Relaxed structures: I4122 CdAs2(100) on P63/mmc BaAgSb(0001)

1 cell of CdAs2(100) on 2 of BaAgSb(0001), with [001] along [2-1-10]; the film is strained by +4.9% and +3.0% in the plane and −4.9% along its normal. The learned potential PET-MAD placed the film on the substrate, for up to three pairs of terminations. DFT then relaxed up to 6 Å on each side of the interface, with the rest of the substrate held and the rest of the film rigid, and the same atoms of each slab alone.

The interface (10 Ag, 24 As, 10 Ba, 12 Cd and 10 Sb atoms), relaxed in r2SCAN+rVV10:
66
Lattice="-2.422 4.1951 0 -7.2661 -4.1951 0 0 0 60.48" pbc="T T F"
Ba -0.118 -0.065 7.705
Ag -4.78 -2.76 9.532
Sb -7.265 -1.396 9.492
Sb -2.412 -1.391 9.731
Ag -2.467 1.372 9.772
Ba -4.873 -0.014 11.898
Ba -7.244 -4.181 11.952
Sb -4.844 -2.797 14.239
Ag -7.266 -1.398 14.239
Ag -2.422 -1.398 14.239
Sb -2.422 1.398 14.239
Ba -4.844 0 16.541
Ba 0 0 16.541
Ag -4.844 -2.797 18.843
Sb -7.266 -1.398 18.843
Sb -2.422 -1.398 18.843
Ag -2.422 1.398 18.843
Ba -4.844 0 21.145
Ba 0 0 21.145
Sb -4.844 -2.797 23.447
Ag -7.266 -1.398 23.447
Ag -2.422 -1.398 23.447
Sb -2.422 1.398 23.447
Ba -4.8 0.043 25.736
Ba -0.063 -0.019 25.771
Sb -7.223 -1.348 27.868
Sb -2.478 -1.404 28.015
Ag -4.844 -2.796 28.185
Ag -2.425 1.392 28.284
Cd -7.213 -3.32 29.873
Ba -4.74 -0.016 30.503
As -2.522 2.651 30.792
As -7.79 -1.752 32.214
As -4.409 3.025 32.279
As -1.207 0.654 33.77
Cd -8.223 0.17 34.114
Cd -3.879 1.19 34.185
As -4.875 -1.419 34.491
As -6.769 -1.094 36.034
As -5.402 2.457 36.03
As -6.085 0.684 37.566
Cd -6.372 -3.024 37.917
Cd -3.378 0.188 37.921
As -2.454 2.779 38.31
As -7.824 -1.738 39.832
As -1.925 -1.094 39.836
As -1.241 0.684 41.368
Cd -8.222 0.188 41.722
Cd -3.95 1.171 41.719
As -4.876 -1.416 42.112
As -6.769 -1.094 43.637
As -5.402 2.457 43.633
As -6.085 0.684 45.17
Cd -6.372 -3.024 45.521
Cd -3.378 0.188 45.524
As -2.454 2.779 45.914
As -7.824 -1.738 47.435
As -1.925 -1.094 47.439
As -1.244 0.683 48.96
Cd -3.974 1.064 49.179
Cd -8.251 0.147 49.425
As -4.998 -1.393 49.759
As -5.421 2.397 51.154
As -6.873 -1.103 51.339
Cd -3.928 -0.05 52.795
As -6.345 0.798 52.779

The strained slab of I4122 CdAs2(100) alone (24 As and 12 Cd atoms), relaxed in r2SCAN+rVV10:
36
Lattice="-2.422 4.1951 0 -7.2661 -4.1951 0 0 0 35.84" pbc="T T F"
Cd -7.001 -3.446 6.897
As -2.549 2.438 6.854
As -4.47 2.993 8.301
As -7.952 -1.694 8.488
As -1.324 0.554 9.916
Cd -4.059 1.147 10.185
Cd -8.398 0.224 10.497
As -4.929 -1.427 10.687
As -3.035 -1.751 12.217
As -6.825 -1.107 12.221
As -6.141 0.672 13.754
Cd -6.428 -3.037 14.105
Cd -3.434 0.175 14.108
As -2.509 2.766 14.498
As -7.879 -1.751 16.019
As -1.981 -1.107 16.023
As -1.296 0.672 17.555
Cd -8.278 0.175 17.91
Cd -4.006 1.158 17.906
As -4.931 -1.429 18.299
As -3.035 -1.751 19.821
As -6.825 -1.107 19.825
As -6.141 0.672 21.357
Cd -6.428 -3.037 21.708
Cd -3.434 0.175 21.711
As -2.509 2.766 22.101
As -7.879 -1.751 23.622
As -1.981 -1.107 23.626
As -1.299 0.67 25.147
Cd -4.03 1.051 25.366
Cd -8.307 0.134 25.613
As -5.054 -1.406 25.947
As -5.477 2.384 27.341
As -6.928 -1.115 27.526
Cd -3.984 -0.063 28.982
As -6.4 0.785 28.966
